Relaxed structures from a DFT study of CH2CHC adsorbed on Co/Si-terminated CoSi(100) precovered with 9.4 SiCl per nm²

They can include metastable forms and reference structures, such as a clean host or a free molecule. Learned potentials proposed many of the starting structures, and made any amorphous part.

A slab (C3Cl11Co48H3Si59), relaxed in rev-vdW-DF2 with the first 48 atoms held:
124
Lattice="12.4992 0 0 -3.1248 9.3744 0 0 0 25" pbc="T T F"
Co 0 2.219 6
Co 6.25 2.219 6
Co 3.125 5.344 6
Co 9.374 5.344 6
Co 0 8.469 6
Co 6.25 8.469 6
Si 0.983 0 6.055
Si 7.232 0 6.055
Si 4.107 3.125 6.055
Si 10.357 3.125 6.055
Si 0.983 6.25 6.055
Si 7.232 6.25 6.055
Si 4.687 0.58 6.874
Si 10.937 0.58 6.874
Co 2.468 1.562 6.929
Co 8.718 1.562 6.929
Si 1.562 3.704 6.874
Si 7.812 3.704 6.874
Co -0.657 4.687 6.929
Co 5.593 4.687 6.929
Si -1.562 6.829 6.874
Si 4.687 6.829 6.874
Co 2.468 7.812 6.929
Co 8.718 7.812 6.929
Co 4.687 2.468 8.21
Co 10.937 2.468 8.21
Co 1.562 5.593 8.21
Co 7.812 5.593 8.21
Co -1.562 8.718 8.21
Co 4.687 8.718 8.21
Si 0.58 1.562 8.264
Si 6.829 1.562 8.264
Si 3.704 4.687 8.264
Si 9.954 4.687 8.264
Si 0.58 7.812 8.264
Si 6.829 7.812 8.264
Co 5.344 0 9.139
Co 11.594 0 9.139
Si 3.125 0.983 9.084
Si 9.374 0.983 9.084
Co 2.219 3.125 9.139
Co 8.469 3.125 9.139
Si 0 4.107 9.084
Si 6.25 4.107 9.084
Co -0.906 6.25 9.139
Co 5.344 6.25 9.139
Si 3.125 7.232 9.084
Si 9.374 7.232 9.084
Co 0.016 2.197 10.434
Co 6.226 2.221 10.399
Co 9.369 5.359 10.421
Co 0.001 8.473 10.425
Co 6.245 8.457 10.415
Si 0.981 0.006 10.482
Si 4.099 3.143 10.493
Si 10.378 3.124 10.482
Co 3.147 5.344 10.458
Si 0.992 6.249 10.49
Si 7.205 6.256 10.519
Si 4.114 9.355 10.464
Si 10.94 0.541 11.306
Si 4.687 0.619 11.28
Co 8.765 1.538 11.272
Si 1.564 3.667 11.3
Si 7.808 3.703 11.273
Co 5.593 4.68 11.35
Si -1.556 6.839 11.284
Si 4.706 6.834 11.29
Co 8.681 7.812 11.343
Co 2.513 1.547 11.371
Co -0.661 4.698 11.383
Co 2.504 7.801 11.382
Si 6.874 1.59 12.539
Co 11.005 2.42 12.639
Co 1.551 5.518 12.621
Co 7.83 5.555 12.627
Co -1.545 8.687 12.626
Co 4.74 2.549 12.736
Si 9.948 4.738 12.656
Si 0.614 7.886 12.682
Co 4.703 8.741 12.662
Si 0.575 1.468 12.778
Si 3.715 4.668 12.836
Si 6.636 7.536 13.045
Si 9.441 0.837 13.422
Si 9.353 7.144 13.403
Co 5.357 0.07 13.475
Co 2.129 2.988 13.542
Co 8.614 2.981 13.465
Si 0.046 3.961 13.544
Si 3.152 0.916 13.583
Si 3.097 7.257 13.6
Co 8.414 9.236 13.633
Si 6.492 3.939 13.688
Co -0.92 6.38 13.75
C 4.265 5.904 14.217
Co 6.28 5.883 14.717
Si 1.088 6.182 14.686
Si 10.455 3.259 14.803
Si 5.367 1.893 14.855
Si 4.039 9.372 14.909
Si -1.037 8.24 15.019
Si 7.692 2.269 15.328
Si 7.482 8.012 15.297
C 4.522 5.213 15.434
Si 1.587 2.101 15.464
H 4.313 4.139 15.468
Si 0.287 0.133 15.634
Si 10.438 5.501 15.562
Si 8.108 5.869 16.032
Cl 1.776 5.652 16.522
C 5.247 5.749 16.512
Cl 11 2.279 16.562
Cl 0.261 8.468 16.641
Cl 3.438 8.533 16.736
Cl 4.606 2.051 16.776
H 5.158 6.787 16.823
Cl 6.435 8.919 16.855
Cl 7.88 2.761 17.325
H 5.553 5.051 17.294
Cl 1.653 2.732 17.445
Cl -1.281 5.538 17.49
Cl -2.99 9.127 17.699
Cl 7.992 6.013 18.116

A slab (C3Cl11Co48H3Si59), relaxed in rev-vdW-DF2 with the first 48 atoms held:
124
Lattice="12.4992 0 0 -3.1248 9.3744 0 0 0 25" pbc="T T F"
Co 0 2.219 6
Co 6.25 2.219 6
Co 3.125 5.344 6
Co 9.374 5.344 6
Co 0 8.469 6
Co 6.25 8.469 6
Si 0.983 0 6.055
Si 7.232 0 6.055
Si 4.107 3.125 6.055
Si 10.357 3.125 6.055
Si 0.983 6.25 6.055
Si 7.232 6.25 6.055
Si 4.687 0.58 6.874
Si 10.937 0.58 6.874
Co 2.468 1.562 6.929
Co 8.718 1.562 6.929
Si 1.562 3.704 6.874
Si 7.812 3.704 6.874
Co -0.657 4.687 6.929
Co 5.593 4.687 6.929
Si -1.562 6.829 6.874
Si 4.687 6.829 6.874
Co 2.468 7.812 6.929
Co 8.718 7.812 6.929
Co 4.687 2.468 8.21
Co 10.937 2.468 8.21
Co 1.562 5.593 8.21
Co 7.812 5.593 8.21
Co -1.562 8.718 8.21
Co 4.687 8.718 8.21
Si 0.58 1.562 8.264
Si 6.829 1.562 8.264
Si 3.704 4.687 8.264
Si 9.954 4.687 8.264
Si 0.58 7.812 8.264
Si 6.829 7.812 8.264
Co 5.344 0 9.139
Co 11.594 0 9.139
Si 3.125 0.983 9.084
Si 9.374 0.983 9.084
Co 2.219 3.125 9.139
Co 8.469 3.125 9.139
Si 0 4.107 9.084
Si 6.25 4.107 9.084
Co -0.906 6.25 9.139
Co 5.344 6.25 9.139
Si 3.125 7.232 9.084
Si 9.374 7.232 9.084
Co 0.006 2.206 10.443
Co 6.226 2.195 10.435
Co 9.384 5.359 10.38
Si 7.244 6.238 10.423
Co 6.247 8.441 10.404
Co -0.006 8.471 10.438
Si 0.984 0.022 10.495
Si 4.093 3.096 10.486
Si 10.369 3.132 10.469
Co 3.103 5.309 10.496
Si 1.001 6.223 10.522
Si 4.108 9.358 10.467
Si 4.673 0.607 11.308
Si 10.909 0.565 11.304
Co 8.724 1.551 11.271
Si 7.798 3.681 11.254
Co 5.558 4.682 11.344
Si 4.672 6.801 11.319
Si -1.551 6.865 11.282
Co 2.471 1.553 11.398
Si 1.536 3.696 11.359
Co -0.624 4.702 11.351
Co 2.515 7.809 11.388
Co 8.785 7.831 11.35
Co 7.811 5.559 12.517
Si 6.9 7.676 12.509
Co 10.902 2.455 12.613
Si 9.922 4.827 12.564
Si 0.6 7.815 12.607
Si 6.899 1.529 12.695
Co 4.769 8.705 12.653
Si 0.454 1.445 12.783
Co 4.68 2.461 12.793
Si 3.697 4.516 12.754
Co -1.627 8.696 12.751
Co 1.618 5.554 12.899
Si 6.285 4.078 13.447
Si 9.332 1.031 13.458
Co 8.514 3.103 13.49
Si -0.077 4.016 13.547
Co -0.877 6.291 13.52
Co 5.287 0.069 13.579
Si 3.038 0.914 13.621
Co 1.956 2.91 13.623
Co 5.522 6.298 13.65
Si 3.207 7.463 13.635
Si 9.331 7.138 13.722
Co 8.205 9.229 13.714
C 3.51 5.735 14.186
Si 6.125 8.249 14.675
Si 10.275 3.866 14.784
Si 5.45 1.874 14.938
Si -0.781 8.215 14.857
Si 0.835 6.185 15.053
Si 7.404 3.017 15.44
Si 1.541 8.374 15.445
H 3.023 4.075 15.497
C 3.241 5.148 15.505
Si 6.638 5.476 15.509
Si 1.367 1.979 15.553
Si 11.919 0.563 15.716
Si 9.022 5.698 15.685
Cl 5.173 8.95 16.394
Cl 10.811 2.615 16.474
Cl 4.378 2.253 16.681
C 3.29 5.76 16.701
H 3.54 6.811 16.815
Cl -1.582 8.36 16.786
Cl 0.129 5.417 16.859
Cl 7.787 2.717 17.468
Cl 5.995 5.707 17.493
Cl 1.87 8.619 17.481
Cl 1.492 2.557 17.567
H 3.073 5.201 17.611
Cl 8.177 9.272 17.609
Cl 9.334 5.827 17.745

A slab (Cl11Co48Si59), relaxed in rev-vdW-DF2 with the first 48 atoms held:
118
Lattice="12.4992 0 0 -3.1248 9.3744 0 0 0 25" pbc="T T F"
Co 0 2.219 6
Co 6.25 2.219 6
Co 3.125 5.344 6
Co 9.374 5.344 6
Co 0 8.469 6
Co 6.25 8.469 6
Si 0.983 0 6.055
Si 7.232 0 6.055
Si 4.107 3.125 6.055
Si 10.357 3.125 6.055
Si 0.983 6.25 6.055
Si 7.232 6.25 6.055
Si 4.687 0.58 6.874
Si 10.937 0.58 6.874
Co 2.468 1.562 6.929
Co 8.718 1.562 6.929
Si 1.562 3.704 6.874
Si 7.812 3.704 6.874
Co -0.657 4.687 6.929
Co 5.593 4.687 6.929
Si -1.562 6.829 6.874
Si 4.687 6.829 6.874
Co 2.468 7.812 6.929
Co 8.718 7.812 6.929
Co 4.687 2.468 8.21
Co 10.937 2.468 8.21
Co 1.562 5.593 8.21
Co 7.812 5.593 8.21
Co -1.562 8.718 8.21
Co 4.687 8.718 8.21
Si 0.58 1.562 8.264
Si 6.829 1.562 8.264
Si 3.704 4.687 8.264
Si 9.954 4.687 8.264
Si 0.58 7.812 8.264
Si 6.829 7.812 8.264
Co 5.344 0 9.139
Co 11.594 0 9.139
Si 3.125 0.983 9.084
Si 9.374 0.983 9.084
Co 2.219 3.125 9.139
Co 8.469 3.125 9.139
Si 0 4.107 9.084
Si 6.25 4.107 9.084
Co -0.906 6.25 9.139
Co 5.344 6.25 9.139
Si 3.125 7.232 9.084
Si 9.374 7.232 9.084
Co 0.031 2.192 10.433
Co 6.228 2.208 10.434
Si 10.378 3.12 10.441
Co 3.115 5.33 10.44
Co 9.386 5.356 10.392
Si 7.242 6.228 10.441
Co 6.244 8.445 10.402
Co -0.018 8.466 10.442
Si 4.088 3.13 10.534
Si 0.995 6.236 10.489
Si -2.138 9.368 10.517
Si 4.105 9.37 10.473
Si 4.681 0.615 11.304
Si 10.917 0.557 11.289
Co 8.728 1.577 11.278
Si 1.581 3.674 11.318
Si 7.789 3.696 11.275
Co -0.639 4.692 11.317
Si -1.562 6.831 11.33
Si 4.654 6.812 11.298
Co 2.485 1.527 11.431
Co 5.557 4.683 11.368
Co 2.499 7.816 11.371
Co 8.789 7.821 11.364
Si 6.871 7.685 12.509
Co 10.944 2.447 12.551
Si 9.949 4.718 12.581
Co 7.817 5.566 12.555
Si 0.585 7.794 12.602
Co 4.725 8.729 12.639
Si 6.905 1.547 12.686
Co 1.607 5.551 12.69
Si 0.504 1.441 12.788
Co 4.709 2.49 12.803
Co -1.593 8.595 12.861
Si 3.715 4.672 12.955
Si 0.008 3.952 13.412
Co 5.316 0.035 13.527
Si 9.355 1.057 13.466
Co 8.586 3.141 13.527
Si 6.273 4.135 13.544
Si 3.071 0.888 13.645
Co 2.053 2.963 13.604
Co 5.32 6.353 13.561
Si 3.172 7.213 13.608
Co 8.234 9.284 13.643
Co -0.909 6.1 13.662
Si 9.221 7.149 13.754
Si 6.051 8.261 14.646
Si 1.059 6.049 14.833
Si 5.459 1.818 14.916
Si 10.077 4.488 14.953
Si -0.678 8.013 14.968
Si 7.473 2.851 15.381
Si 1.695 8.33 15.374
Si 12.11 0.616 15.539
Si 6.202 5.614 15.481
Si 1.571 2.005 15.566
Si 8.492 5.99 15.822
Cl 11.095 3.284 16.371
Cl 5.239 9.015 16.404
Cl 4.417 2.18 16.672
Cl 1.335 5.223 16.696
Cl -1.453 7.976 16.904
Cl 5.079 5.517 17.214
Cl 11.377 0.25 17.432
Cl 7.877 2.903 17.411
Cl 2.158 8.432 17.381
Cl 1.585 2.252 17.655
Cl 8.592 6.262 17.888
